Relaxed crystal structures

ZrCu4Si2 (R-3m), relaxed in r2SCAN:
{"group": "R-3m", "cell": {"a": 3.969, "c": 21.063}, "sites": [["Zr", "3a", 0, 0, 0], ["Cu", "6c", 0, 0, 0.4252], ["Cu", "6c", 0, 0, 0.1391], ["Si", "6c", 0, 0, 0.2536]]}

ZrCu4Si2 (P42/mnm), relaxed in revTPSS:
{"group": "P4_2/mnm", "cell": {"a": 7, "c": 3.774}, "sites": [["Zr", "2a", 0, 0, 0], ["Cu", "8i", 0.1549, 0.5934, 0], ["Si", "4f", 0.2855, 0.2855, 0]]}
